Relaxed structures: P63/mcm Ti5Si3(10-10) on Pnma Ba3GeO(010)

3 cells of Ti5Si3(10-10) on 2 of Ba3GeO(010), with [1-210] along [001]; the film is strained by +0.9% and −0.9% in the plane and −0.1% along its normal. The learned potential PET-MAD placed the film on the substrate, for up to three pairs of terminations. DFT then relaxed up to 6 Å on each side of the interface, with the rest of the substrate held and the rest of the film rigid, and the same atoms of each slab alone.

The interface (60 Ba, 20 Ge, 20 O, 36 Si and 60 Ti atoms), relaxed in r2SCAN+rVV10:
196
Lattice="7.5074 0 0 0 15.1718 0 0 0 53.76" pbc="T T F"
O 4.145 3.684 7.117
O 4.145 11.27 7.117
Ba 5.199 1.669 7.179
Ba 5.199 9.255 7.179
Ba 5.694 5.381 7.286
Ba 5.694 12.967 7.286
Ba 2.91 3.92 9.257
Ba 2.91 11.506 9.257
Ba 0.664 0.147 9.437
Ge 7.208 3.423 9.415
Ba 0.664 7.733 9.437
Ge 7.208 11.009 9.415
Ge 3.862 7.307 9.513
Ge 3.862 14.893 9.513
Ba 5.843 5.399 11.644
Ba 5.843 12.985 11.644
Ba 5.333 1.646 11.669
Ba 5.333 9.232 11.669
O 0.057 7.572 11.999
O 0.057 15.158 11.999
O 3.684 3.782 12.094
O 3.684 11.368 12.094
Ba 1.61 2.164 12.489
Ba 2.143 5.957 12.489
Ba 1.61 9.75 12.489
Ba 2.143 13.543 12.489
Ge 3.682 0.236 14.762
Ba 4.296 3.687 14.762
Ge 0.071 4.029 14.762
Ba 6.965 7.48 14.762
Ge 3.682 7.822 14.762
Ba 4.296 11.273 14.762
Ge 0.071 11.615 14.762
Ba 6.965 15.066 14.762
Ba 1.61 2.164 17.035
Ba 2.143 5.957 17.035
Ba 1.61 9.75 17.035
Ba 2.143 13.543 17.035
O 0 0 17.437
O 3.754 3.793 17.437
O 0 7.586 17.437
O 3.754 11.379 17.437
Ba 5.364 1.629 17.84
Ba 5.897 5.422 17.84
Ba 5.364 9.215 17.84
Ba 5.897 13.008 17.84
Ba 0.542 0.106 20.112
Ge 7.436 3.557 20.112
Ba 3.212 3.899 20.112
Ge 3.825 7.35 20.112
Ba 0.542 7.692 20.112
Ge 7.436 11.143 20.112
Ba 3.212 11.485 20.112
Ge 3.825 14.936 20.112
Ba 5.364 1.629 22.385
Ba 5.897 5.422 22.385
Ba 5.364 9.215 22.385
Ba 5.897 13.008 22.385
O 0 0 22.788
O 3.754 3.793 22.788
O 0 7.586 22.788
O 3.754 11.379 22.788
Ba 1.61 2.164 23.19
Ba 2.143 5.957 23.19
Ba 1.61 9.75 23.19
Ba 2.143 13.543 23.19
Ge 3.682 0.236 25.463
Ba 4.296 3.687 25.463
Ge 0.071 4.029 25.463
Ba 6.965 7.48 25.463
Ge 3.682 7.822 25.463
Ba 4.296 11.273 25.463
Ge 0.071 11.615 25.463
Ba 6.965 15.066 25.463
Ba 1.61 2.164 27.735
Ba 2.143 5.957 27.735
Ba 1.61 9.75 27.735
Ba 2.143 13.543 27.735
O 3.787 11.536 27.886
O 7.42 0.067 27.982
O 0.031 7.624 28.069
O 3.847 3.739 28.175
Ba 5.845 5.522 28.376
Ba 5.948 13.013 28.423
Ba 5.176 9.418 28.595
Ba 5.691 1.616 28.954
Ge 0.28 3.901 30.425
Ba 0.474 7.693 30.508
Ge 7.359 11.02 30.529
Ba 3.426 3.916 30.669
Ge 3.829 7.257 30.708
Ba 5.977 13.231 32.794
Ge 4.609 1.142 32.929
Ba 1.338 1.248 32.874
Ba 2.132 11.148 32.854
Ba 5.687 8.986 32.991
Ba 6.013 4.208 33.077
Ba 1.88 6.163 33.232
O 4.608 11.247 33.677
O 6.751 6.318 34.604
Ti 4.866 1.205 35.468
Ti 4.845 11.338 35.487
Ti 2.932 3.759 35.569
Ti 4.966 6.306 35.608
Ti 2.875 13.943 35.57
Ti 2.873 8.739 35.669
Ti 0.111 7.537 36.005
Ti 0.163 10.094 36.031
Ti 0.157 12.63 36.023
Ti 0.146 15.114 36.026
Ti 0.182 2.528 36.074
Ti 0.106 5.065 36.068
Si 2.411 1.243 36.278
Si 2.41 11.36 36.346
Si 5.361 13.858 36.261
Si 5.385 3.731 36.368
Si 2.418 6.251 36.386
Si 5.374 8.848 36.39
Si 6.179 1.253 37.769
Si 1.606 3.799 37.809
Si 1.571 8.825 37.828
Si 6.179 11.338 37.791
Si 1.593 13.869 37.805
Si 6.182 6.313 37.859
Ti 3.877 2.498 38.114
Ti 3.879 10.085 38.146
Ti 3.894 12.619 38.127
Ti 3.892 15.141 38.095
Ti 3.903 5.023 38.161
Ti 3.877 7.56 38.158
Ti 1.069 1.234 38.689
Ti 6.723 3.76 38.732
Ti 1.064 6.303 38.747
Ti 6.711 8.835 38.747
Ti 1.066 11.356 38.702
Ti 6.699 13.879 38.682
Si 3.074 1.232 40.282
Ti 5.749 1.229 40.282
Si 4.705 3.744 40.297
Ti 2.029 3.763 40.305
Si 3.069 6.293 40.305
Ti 5.738 6.29 40.317
Ti 2.024 8.824 40.31
Si 4.701 8.829 40.304
Si 3.07 11.358 40.294
Ti 5.745 11.356 40.292
Ti 2.019 13.881 40.298
Si 4.703 13.884 40.284
Ti 1.06 1.24 41.905
Ti 6.71 3.76 41.906
Ti 1.06 6.297 41.905
Ti 6.71 8.818 41.906
Ti 1.06 11.354 41.905
Ti 6.71 13.875 41.906
Ti 3.883 2.501 42.432
Ti 3.885 5.028 42.43
Ti 3.883 7.558 42.432
Ti 3.885 10.086 42.43
Ti 3.883 12.615 42.432
Ti 3.885 15.143 42.43
Si 6.155 1.234 42.818
Si 1.613 3.768 42.821
Si 6.155 6.292 42.818
Si 1.613 8.825 42.821
Si 6.155 11.349 42.818
Si 1.613 13.883 42.821
Si 2.417 1.232 44.194
Si 5.347 3.763 44.192
Si 2.417 6.29 44.194
Si 5.347 8.82 44.192
Si 2.417 11.347 44.194
Si 5.347 13.878 44.192
Ti 0.129 2.499 44.574
Ti 0.128 5.027 44.576
Ti 0.129 7.556 44.574
Ti 0.128 10.084 44.576
Ti 0.129 12.613 44.574
Ti 0.128 15.142 44.576
Ti 4.833 1.234 45.141
Ti 2.937 3.762 45.142
Ti 4.833 6.291 45.141
Ti 2.937 8.82 45.142
Ti 4.833 11.348 45.141
Ti 2.937 13.877 45.142
Ti 1.929 1.239 46.623
Ti 5.835 3.763 46.622
Ti 1.929 6.296 46.623
Ti 5.835 8.82 46.622
Ti 1.929 11.353 46.623
Ti 5.835 13.877 46.622
Si 6.814 1.236 46.721
Si 0.954 3.764 46.718
Si 6.814 6.294 46.721
Si 0.954 8.821 46.718
Si 6.814 11.351 46.721
Si 0.954 13.879 46.718

The strained slab of P63/mcm Ti5Si3(10-10) alone (36 Si and 60 Ti atoms), relaxed in r2SCAN+rVV10:
96
Lattice="7.5074 0 0 0 15.1718 0 0 0 25.6" pbc="T T F"
Ti 4.925 1.24 7.266
Ti 2.867 3.768 7.266
Ti 4.925 6.297 7.266
Ti 2.867 8.825 7.266
Ti 4.925 11.354 7.266
Ti 2.867 13.883 7.266
Ti 0.142 2.504 7.679
Ti 0.142 5.033 7.678
Ti 0.142 7.561 7.678
Ti 0.142 10.09 7.679
Ti 0.142 12.619 7.679
Ti 0.142 15.147 7.678
Si 2.422 1.239 7.857
Si 5.37 3.769 7.858
Si 2.422 6.297 7.858
Si 5.37 8.825 7.858
Si 2.422 11.354 7.857
Si 5.37 13.883 7.858
Si 6.204 1.239 9.452
Si 1.588 3.769 9.453
Si 6.204 6.297 9.452
Si 1.588 8.825 9.453
Si 6.204 11.354 9.452
Si 1.588 13.883 9.453
Ti 3.896 2.504 9.72
Ti 3.896 5.033 9.722
Ti 3.896 7.561 9.721
Ti 3.896 10.09 9.721
Ti 3.896 12.618 9.72
Ti 3.896 15.147 9.721
Ti 1.095 1.24 10.309
Ti 6.697 3.768 10.309
Ti 1.095 6.297 10.309
Ti 6.697 8.825 10.309
Ti 1.095 11.354 10.309
Ti 6.697 13.883 10.309
Si 3.086 1.241 11.9
Ti 5.753 1.239 11.919
Ti 2.038 3.769 11.92
Si 4.705 3.767 11.9
Si 3.086 6.298 11.9
Ti 5.753 6.296 11.919
Ti 2.038 8.826 11.92
Si 4.705 8.824 11.9
Si 3.086 11.355 11.9
Ti 5.753 11.353 11.919
Ti 2.038 13.884 11.92
Si 4.705 13.881 11.9
Ti 1.071 1.243 13.514
Ti 6.721 3.764 13.515
Ti 1.071 6.301 13.514
Ti 6.721 8.822 13.515
Ti 1.071 11.358 13.514
Ti 6.721 13.879 13.515
Ti 3.894 2.505 14.04
Ti 3.896 5.032 14.038
Ti 3.894 7.562 14.04
Ti 3.896 10.09 14.038
Ti 3.894 12.619 14.04
Ti 3.896 15.147 14.038
Si 6.166 1.238 14.427
Si 1.624 3.772 14.429
Si 6.166 6.295 14.427
Si 1.624 8.829 14.429
Si 6.166 11.353 14.427
Si 1.624 13.886 14.429
Si 2.428 1.236 15.802
Si 5.359 3.767 15.801
Si 2.428 6.294 15.802
Si 5.359 8.824 15.801
Si 2.428 11.351 15.802
Si 5.359 13.882 15.801
Ti 0.14 2.503 16.182
Ti 0.139 5.031 16.184
Ti 0.14 7.56 16.182
Ti 0.139 10.088 16.184
Ti 0.14 12.617 16.182
Ti 0.139 15.146 16.184
Ti 4.844 1.237 16.75
Ti 4.844 6.295 16.75
Ti 4.844 11.352 16.75
Ti 2.948 3.766 16.751
Ti 2.948 8.824 16.751
Ti 2.948 13.881 16.751
Ti 1.941 1.243 18.231
Ti 5.846 3.767 18.23
Ti 1.941 6.3 18.231
Ti 5.846 8.824 18.23
Ti 1.941 11.357 18.231
Ti 5.846 13.881 18.23
Si 6.825 1.24 18.33
Si 0.965 3.768 18.327
Si 6.825 6.297 18.33
Si 0.965 8.825 18.327
Si 6.825 11.355 18.33
Si 0.965 13.883 18.327

The interface (60 Ba, 20 Ge, 20 O, 36 Si and 60 Ti atoms), relaxed in r2SCAN+rVV10:
196
Lattice="7.5074 0 0 0 15.1718 0 0 0 51.84" pbc="T T F"
O 4.145 3.684 6.54
O 4.145 11.27 6.54
Ba 5.199 1.669 6.602
Ba 5.199 9.255 6.602
Ba 5.694 5.381 6.709
Ba 5.694 12.967 6.709
Ba 2.91 3.92 8.68
Ba 2.91 11.506 8.68
Ge 7.208 3.423 8.838
Ge 7.208 11.009 8.838
Ba 0.664 0.147 8.86
Ge 3.862 7.307 8.936
Ba 0.664 7.733 8.86
Ge 3.862 14.893 8.936
Ba 5.333 1.646 11.092
Ba 5.843 5.399 11.067
Ba 5.333 9.232 11.092
Ba 5.843 12.985 11.067
O 0.057 7.572 11.422
O 0.057 15.158 11.422
O 3.684 3.782 11.517
O 3.684 11.368 11.517
Ba 1.61 2.164 11.912
Ba 2.143 5.957 11.912
Ba 1.61 9.75 11.912
Ba 2.143 13.543 11.912
Ge 3.682 0.236 14.185
Ba 4.296 3.687 14.185
Ge 0.071 4.029 14.185
Ba 6.965 7.48 14.185
Ge 3.682 7.822 14.185
Ba 4.296 11.273 14.185
Ge 0.071 11.615 14.185
Ba 6.965 15.066 14.185
Ba 1.61 2.164 16.458
Ba 2.143 5.957 16.458
Ba 1.61 9.75 16.458
Ba 2.143 13.543 16.458
O 0 0 16.86
O 3.754 3.793 16.86
O 0 7.586 16.86
O 3.754 11.379 16.86
Ba 5.364 1.629 17.263
Ba 5.897 5.422 17.263
Ba 5.364 9.215 17.263
Ba 5.897 13.008 17.263
Ba 0.542 0.106 19.535
Ge 7.436 3.557 19.535
Ba 3.212 3.899 19.535
Ge 3.825 7.35 19.535
Ba 0.542 7.692 19.535
Ge 7.436 11.143 19.535
Ba 3.212 11.485 19.535
Ge 3.825 14.936 19.535
Ba 5.364 1.629 21.808
Ba 5.897 5.422 21.808
Ba 5.364 9.215 21.808
Ba 5.897 13.008 21.808
O 0 0 22.211
O 3.754 3.793 22.211
O 0 7.586 22.211
O 3.754 11.379 22.211
Ba 1.61 2.164 22.613
Ba 2.143 5.957 22.613
Ba 1.61 9.75 22.613
Ba 2.143 13.543 22.613
Ge 3.682 0.236 24.886
Ba 4.296 3.687 24.886
Ge 0.071 4.029 24.886
Ba 6.965 7.48 24.886
Ge 3.682 7.822 24.886
Ba 4.296 11.273 24.886
Ge 0.071 11.615 24.886
Ba 6.965 15.066 24.886
Ba 1.61 2.164 27.158
Ba 2.143 5.957 27.158
Ba 1.61 9.75 27.158
Ba 2.143 13.543 27.158
O 0.025 7.638 27.288
O 0.033 0.013 27.475
O 3.75 3.784 27.534
O 3.735 11.454 27.585
Ba 5.984 5.473 27.841
Ba 5.568 9.383 27.862
Ba 5.863 13.191 27.935
Ba 5.381 1.698 27.97
Ge 4.116 7.295 29.688
Ge 7.376 3.311 30.036
Ge 7.444 11.5 30.145
Ba 3.108 11.647 30.331
Ge 4 14.971 30.278
Ba 3.009 4.088 30.409
Ba 0.83 0.056 30.606
Ba 1.881 8.431 31.372
Ba 6.365 5.651 31.819
Ba 5.94 9.259 31.889
Ba 5.297 1.966 32.331
O 3.699 10.043 32.377
O 4.356 4.441 32.539
Ba 5.538 13.16 32.452
Ti 3.746 4.794 34.22
Ti 3.442 9.97 34.2
Si 0.599 14.981 34.161
Ti 0.22 2.394 34.34
Si 2.701 2.353 34.301
Si 1.05 4.993 34.28
Si 2.518 7.262 34.325
Si 0.839 9.789 34.267
Ti 0.28 12.381 34.325
Si 2.764 12.478 34.268
Ti 3.177 14.994 34.278
Ti 7.392 7.365 34.499
Ti 4.598 7.38 35.847
Ti 4.573 2.34 35.949
Ti 6.477 4.864 35.871
Ti 6.421 9.887 35.888
Ti 6.376 14.978 35.934
Ti 4.576 12.437 35.954
Ti 1.697 1.06 36.381
Ti 1.761 3.585 36.405
Ti 1.744 8.639 36.432
Ti 1.744 11.184 36.376
Ti 1.71 13.714 36.374
Ti 1.763 6.116 36.482
Si 6.973 2.347 36.787
Si 4.057 4.874 36.799
Si 4.022 9.893 36.772
Si 6.972 12.434 36.771
Si 3.982 14.975 36.761
Si 6.978 7.38 36.897
Si 3.199 2.309 38.191
Si 0.268 4.844 38.191
Si 3.238 7.395 38.19
Si 0.267 9.917 38.178
Si 3.192 12.454 38.183
Si 0.265 14.966 38.183
Ti 5.486 1.058 38.544
Ti 5.487 11.186 38.549
Ti 5.481 13.708 38.54
Ti 5.492 3.584 38.562
Ti 5.498 6.114 38.581
Ti 5.489 8.662 38.572
Ti 0.813 2.319 39.122
Ti 2.674 4.849 39.113
Ti 2.668 9.923 39.103
Ti 0.807 12.444 39.114
Ti 2.658 14.97 39.11
Ti 0.84 7.384 39.155
Ti 3.619 2.338 40.706
Si 6.302 2.329 40.705
Ti 7.363 4.845 40.706
Si 4.679 4.859 40.706
Ti 3.619 7.395 40.706
Si 6.302 7.386 40.705
Si 4.679 9.916 40.706
Ti 7.363 9.902 40.706
Si 6.302 12.443 40.705
Ti 3.619 12.453 40.706
Si 4.679 14.974 40.706
Ti 7.363 14.959 40.706
Ti 0.799 2.327 42.283
Ti 2.674 4.859 42.285
Ti 0.799 7.384 42.283
Ti 2.674 9.917 42.285
Ti 0.799 12.442 42.283
Ti 2.674 14.974 42.285
Ti 5.489 1.064 42.876
Ti 5.49 3.593 42.873
Ti 5.489 6.122 42.876
Ti 5.49 8.65 42.873
Ti 5.489 11.179 42.876
Ti 5.49 13.707 42.873
Si 3.187 2.333 43.174
Si 0.285 4.857 43.173
Si 3.187 7.391 43.174
Si 0.285 9.915 43.173
Si 3.187 12.448 43.174
Si 0.285 14.972 43.173
Si 6.963 2.33 44.698
Si 4.02 4.857 44.704
Si 6.963 7.388 44.698
Si 4.02 9.914 44.704
Si 6.963 12.445 44.698
Si 4.02 14.971 44.704
Ti 1.736 1.063 44.933
Ti 1.736 3.595 44.936
Ti 1.736 6.12 44.933
Ti 1.736 8.652 44.936
Ti 1.736 11.178 44.933
Ti 1.736 13.709 44.936
Ti 4.493 2.329 45.356
Ti 6.49 4.859 45.359
Ti 4.493 7.387 45.356
Ti 6.49 9.916 45.359
Ti 4.493 12.444 45.356
Ti 6.49 14.973 45.359

The strained slab of P63/mcm Ti5Si3(10-10) alone (36 Si and 60 Ti atoms), relaxed in r2SCAN+rVV10:
96
Lattice="7.5074 0 0 0 15.1718 0 0 0 25.6" pbc="T T F"
Si 2.548 2.337 7.236
Si 0.955 4.878 7.236
Si 2.546 7.395 7.237
Si 0.954 9.932 7.236
Si 2.548 12.455 7.236
Si 0.956 14.99 7.237
Ti 7.423 2.346 7.336
Ti 3.588 4.869 7.336
Ti 7.419 7.403 7.336
Ti 3.587 9.927 7.336
Ti 7.422 12.459 7.336
Ti 3.59 14.984 7.336
Ti 4.556 2.342 8.828
Ti 6.455 4.872 8.828
Ti 4.555 7.4 8.827
Ti 6.455 9.929 8.828
Ti 4.555 12.457 8.827
Ti 6.455 14.986 8.827
Ti 1.751 1.078 9.387
Ti 1.751 3.607 9.382
Ti 1.751 6.136 9.387
Ti 1.751 8.664 9.383
Ti 1.751 11.193 9.386
Ti 1.751 13.722 9.384
Si 6.968 2.343 9.78
Si 4.043 4.871 9.78
Si 6.967 7.401 9.781
Si 4.042 9.928 9.78
Si 6.968 12.458 9.78
Si 4.043 14.986 9.781
Si 3.227 2.344 11.152
Si 0.275 4.87 11.152
Si 3.228 7.401 11.153
Si 0.275 9.927 11.152
Si 3.228 12.458 11.153
Si 0.275 14.985 11.152
Ti 5.505 1.079 11.537
Ti 5.505 3.607 11.537
Ti 5.505 6.136 11.537
Ti 5.505 8.665 11.538
Ti 5.505 11.193 11.537
Ti 5.505 13.722 11.537
Ti 0.832 2.342 12.093
Ti 2.671 4.872 12.093
Ti 0.832 7.399 12.093
Ti 2.671 9.93 12.093
Ti 0.832 12.456 12.093
Ti 2.671 14.987 12.093
Si 6.317 2.343 13.676
Ti 3.634 2.353 13.677
Si 4.694 4.874 13.677
Ti 7.378 4.859 13.676
Ti 3.634 7.41 13.677
Si 6.317 7.4 13.676
Si 4.694 9.931 13.677
Ti 7.378 9.917 13.676
Ti 3.634 12.467 13.677
Si 6.317 12.458 13.676
Si 4.694 14.988 13.677
Ti 7.378 14.974 13.676
Ti 0.814 2.342 15.253
Ti 2.689 4.874 15.255
Ti 0.814 7.399 15.253
Ti 2.689 9.931 15.255
Ti 0.814 12.456 15.253
Ti 2.689 14.989 15.255
Ti 5.504 1.079 15.847
Ti 5.505 3.607 15.844
Ti 5.504 6.136 15.847
Ti 5.505 8.665 15.844
Ti 5.504 11.194 15.847
Ti 5.505 13.722 15.844
Si 3.202 2.348 16.144
Si 0.3 4.872 16.143
Si 3.202 7.405 16.144
Si 0.3 9.929 16.143
Si 3.202 12.463 16.144
Si 0.3 14.986 16.143
Si 6.978 2.345 17.668
Si 4.035 4.871 17.674
Si 6.978 7.402 17.668
Si 4.035 9.929 17.674
Si 6.978 12.459 17.668
Si 4.035 14.986 17.674
Ti 1.751 1.078 17.903
Ti 1.751 3.609 17.906
Ti 1.751 6.135 17.903
Ti 1.751 8.667 17.906
Ti 1.751 11.192 17.903
Ti 1.751 13.724 17.906
Ti 4.508 2.344 18.327
Ti 6.505 4.873 18.329
Ti 4.508 7.401 18.327
Ti 6.505 9.931 18.329
Ti 4.508 12.458 18.327
Ti 6.505 14.988 18.329

The interface (60 Ba, 20 Ge, 20 O, 36 Si and 60 Ti atoms), relaxed in r2SCAN+rVV10:
196
Lattice="7.5074 0 0 0 15.1718 0 0 0 53.76" pbc="T T F"
O 4.145 3.684 7.21
O 4.145 11.27 7.21
Ba 5.199 1.669 7.272
Ba 5.199 9.255 7.272
Ba 5.694 5.381 7.38
Ba 5.694 12.967 7.38
Ba 2.91 3.92 9.35
Ba 2.91 11.506 9.35
Ba 0.664 0.147 9.53
Ge 7.208 3.423 9.508
Ba 0.664 7.733 9.53
Ge 7.208 11.009 9.508
Ge 3.862 7.307 9.607
Ge 3.862 14.893 9.607
Ba 5.843 5.399 11.738
Ba 5.843 12.985 11.738
Ba 5.333 1.646 11.762
Ba 5.333 9.232 11.762
O 0.057 7.572 12.092
O 0.057 15.158 12.092
O 3.684 3.782 12.187
O 3.684 11.368 12.187
Ba 1.61 2.164 12.583
Ba 2.143 5.957 12.583
Ba 1.61 9.75 12.583
Ba 2.143 13.543 12.583
Ge 3.682 0.236 14.855
Ba 4.296 3.687 14.855
Ge 0.071 4.029 14.855
Ba 6.965 7.48 14.855
Ge 3.682 7.822 14.855
Ba 4.296 11.273 14.855
Ge 0.071 11.615 14.855
Ba 6.965 15.066 14.855
Ba 1.61 2.164 17.128
Ba 2.143 5.957 17.128
Ba 1.61 9.75 17.128
Ba 2.143 13.543 17.128
O 0 0 17.53
O 3.754 3.793 17.53
O 0 7.586 17.53
O 3.754 11.379 17.53
Ba 5.364 1.629 17.933
Ba 5.897 5.422 17.933
Ba 5.364 9.215 17.933
Ba 5.897 13.008 17.933
Ba 0.542 0.106 20.206
Ge 7.436 3.557 20.206
Ba 3.212 3.899 20.206
Ge 3.825 7.35 20.206
Ba 0.542 7.692 20.206
Ge 7.436 11.143 20.206
Ba 3.212 11.485 20.206
Ge 3.825 14.936 20.206
Ba 5.364 1.629 22.478
Ba 5.897 5.422 22.478
Ba 5.364 9.215 22.478
Ba 5.897 13.008 22.478
O 0 0 22.881
O 3.754 3.793 22.881
O 0 7.586 22.881
O 3.754 11.379 22.881
Ba 1.61 2.164 23.284
Ba 2.143 5.957 23.284
Ba 1.61 9.75 23.284
Ba 2.143 13.543 23.284
Ge 3.682 0.236 25.556
Ba 4.296 3.687 25.556
Ge 0.071 4.029 25.556
Ba 6.965 7.48 25.556
Ge 3.682 7.822 25.556
Ba 4.296 11.273 25.556
Ge 0.071 11.615 25.556
Ba 6.965 15.066 25.556
Ba 1.61 2.164 27.829
Ba 2.143 5.957 27.829
Ba 1.61 9.75 27.829
Ba 2.143 13.543 27.829
O 3.763 3.83 27.983
O 3.734 11.405 28.03
O 0.037 0.015 28.309
O 0.043 7.65 28.307
Ba 5.739 5.569 28.545
Ba 5.321 1.753 28.555
Ba 5.749 13.123 28.646
Ba 5.307 9.364 28.665
Ge 7.393 3.602 30.45
Ge 3.85 7.324 30.821
Ge 7.148 11.169 30.791
Ge 3.822 14.978 30.784
Ba 0.757 7.788 30.929
Ba 0.76 0.152 30.977
Ba 2.535 11.571 31.84
Ba 2.495 4.09 31.969
Ba 5.448 2.015 32.587
Ba 5.928 5.402 32.667
Ba 5.717 13.275 32.941
Ba 5.515 9.241 32.958
O 3.993 11.291 34.121
O 4.226 3.7 34.379
Si 0.662 3.691 35.06
Si 0.71 8.769 35.08
Si 0.753 13.766 35.08
Si 5.274 0.861 35.327
Si 5.234 6.494 35.352
Ti 2.923 7.497 35.426
Si 5.336 11.275 35.414
Ti 3.02 2.433 35.493
Ti 3.014 4.943 35.5
Ti 2.979 10.05 35.527
Ti 2.945 15.054 35.454
Ti 3.008 12.511 35.551
Ti 0.191 1.147 35.923
Ti 5.677 3.688 35.949
Ti 0.17 6.229 35.944
Ti 0.262 11.272 35.856
Ti 5.867 8.813 36.358
Ti 5.894 13.715 36.377
Si 2.081 1.143 37.615
Ti 1.012 3.684 37.648
Si 2.074 6.241 37.615
Si 2.031 11.271 37.649
Ti 4.763 1.184 37.716
Si 3.733 3.682 37.661
Ti 4.742 6.186 37.73
Si 3.684 8.71 37.678
Ti 1.02 8.752 37.667
Ti 1.038 13.805 37.672
Si 3.703 13.844 37.69
Ti 4.653 11.278 37.758
Ti 0.042 1.152 39.224
Ti 0.037 6.226 39.221
Ti 7.505 11.275 39.197
Ti 5.705 3.687 39.276
Ti 5.674 8.745 39.315
Ti 5.681 13.803 39.321
Ti 2.857 2.429 39.789
Ti 2.856 4.949 39.787
Ti 2.845 7.474 39.817
Ti 2.843 10.006 39.815
Ti 2.843 12.541 39.815
Ti 2.848 15.075 39.817
Si 5.132 1.16 40.196
Si 0.58 3.69 40.199
Si 5.132 6.218 40.196
Si 0.58 8.747 40.199
Si 5.132 11.275 40.196
Si 0.58 13.804 40.199
Si 1.378 1.158 41.582
Si 4.335 3.689 41.581
Si 1.378 6.215 41.582
Si 4.335 8.746 41.581
Si 1.378 11.272 41.582
Si 4.335 13.804 41.581
Ti 6.609 2.425 41.957
Ti 6.61 4.953 41.96
Ti 6.609 7.483 41.957
Ti 6.61 10.01 41.96
Ti 6.609 12.54 41.957
Ti 6.61 15.067 41.96
Ti 3.783 1.157 42.499
Ti 1.931 3.685 42.499
Ti 3.783 6.214 42.499
Ti 1.931 8.743 42.499
Ti 3.783 11.271 42.499
Ti 1.931 13.8 42.499
Ti 0.998 1.159 44.066
Si 5.782 1.164 44.101
Ti 4.715 3.688 44.064
Si 7.438 3.688 44.1
Ti 0.998 6.217 44.066
Si 5.782 6.221 44.101
Ti 4.715 8.745 44.064
Si 7.438 8.745 44.1
Ti 0.998 11.274 44.066
Si 5.782 11.279 44.101
Ti 4.715 13.803 44.064
Si 7.438 13.803 44.1
Ti 3.81 1.17 45.735
Ti 1.904 3.702 45.736
Ti 3.81 6.227 45.735
Ti 1.904 8.759 45.736
Ti 3.81 11.284 45.735
Ti 1.904 13.816 45.736
Ti 6.604 2.43 46.236
Ti 6.61 4.958 46.232
Ti 6.604 7.487 46.236
Ti 6.61 10.015 46.232
Ti 6.604 12.545 46.236
Ti 6.61 15.072 46.232
Si 1.366 1.174 46.598
Si 4.343 3.702 46.596
Si 1.366 6.231 46.598
Si 4.343 8.759 46.596
Si 1.366 11.288 46.598
Si 4.343 13.816 46.596

The strained slab of P63/mcm Ti5Si3(10-10) alone (36 Si and 60 Ti atoms), relaxed in r2SCAN+rVV10:
96
Lattice="7.5074 0 0 0 15.1718 0 0 0 25.6" pbc="T T F"
Si 5.157 1.157 7.079
Si 0.61 3.685 7.08
Si 5.157 6.214 7.079
Si 0.61 8.743 7.08
Si 5.157 11.271 7.079
Si 0.61 13.8 7.08
Ti 2.884 2.421 7.435
Ti 2.884 4.949 7.436
Ti 2.884 7.478 7.435
Ti 2.884 10.006 7.436
Ti 2.884 12.535 7.435
Ti 2.884 15.064 7.436
Ti 0.059 1.157 7.974
Ti 5.708 3.685 7.973
Ti 0.059 6.214 7.974
Ti 5.708 8.742 7.973
Ti 0.059 11.271 7.974
Ti 5.708 13.8 7.973
Si 2.046 1.157 9.57
Ti 4.732 1.156 9.611
Ti 1.036 3.685 9.612
Si 3.721 3.684 9.57
Si 2.046 6.214 9.57
Ti 4.732 6.213 9.611
Ti 1.036 8.742 9.612
Si 3.721 8.741 9.57
Si 2.046 11.271 9.57
Ti 4.732 11.27 9.611
Ti 1.036 13.799 9.612
Si 3.721 13.799 9.57
Ti 0.051 1.156 11.18
Ti 5.717 3.685 11.18
Ti 0.051 6.214 11.18
Ti 5.717 8.742 11.18
Ti 0.051 11.271 11.18
Ti 5.717 13.799 11.18
Ti 2.884 2.42 11.716
Ti 2.884 4.949 11.715
Ti 2.884 7.478 11.716
Ti 2.884 10.006 11.715
Ti 2.884 12.535 11.716
Ti 2.884 15.063 11.715
Si 5.16 1.156 12.108
Si 0.608 3.686 12.111
Si 5.16 6.214 12.108
Si 0.608 8.743 12.111
Si 5.16 11.271 12.108
Si 0.608 13.801 12.111
Si 1.406 1.154 13.494
Si 4.362 3.685 13.493
Si 1.406 6.211 13.494
Si 4.362 8.743 13.493
Si 1.406 11.268 13.494
Si 4.362 13.8 13.493
Ti 6.637 2.421 13.869
Ti 6.637 4.949 13.872
Ti 6.637 7.479 13.869
Ti 6.637 10.006 13.872
Ti 6.637 12.536 13.869
Ti 6.637 15.064 13.872
Ti 3.811 1.153 14.411
Ti 1.959 3.682 14.411
Ti 3.811 6.21 14.411
Ti 1.959 8.739 14.411
Ti 3.811 11.267 14.411
Ti 1.959 13.796 14.411
Ti 1.026 1.156 15.977
Si 5.81 1.16 16.012
Ti 4.743 3.684 15.976
Si 7.465 3.684 16.012
Ti 1.026 6.213 15.977
Si 5.81 6.218 16.012
Ti 4.743 8.741 15.976
Si 7.465 8.742 16.012
Ti 1.026 11.27 15.977
Si 5.81 11.275 16.012
Ti 4.743 13.799 15.976
Si 7.465 13.799 16.012
Ti 3.837 1.166 17.647
Ti 1.932 3.698 17.648
Ti 3.837 6.223 17.647
Ti 1.932 8.755 17.648
Ti 3.837 11.281 17.647
Ti 1.932 13.812 17.648
Ti 6.632 2.426 18.148
Ti 6.638 4.954 18.144
Ti 6.632 7.483 18.148
Ti 6.638 10.011 18.144
Ti 6.632 12.541 18.148
Ti 6.638 15.069 18.144
Si 1.393 1.17 18.51
Si 4.37 3.698 18.508
Si 1.393 6.227 18.51
Si 4.37 8.755 18.508
Si 1.393 11.284 18.51
Si 4.37 13.812 18.508
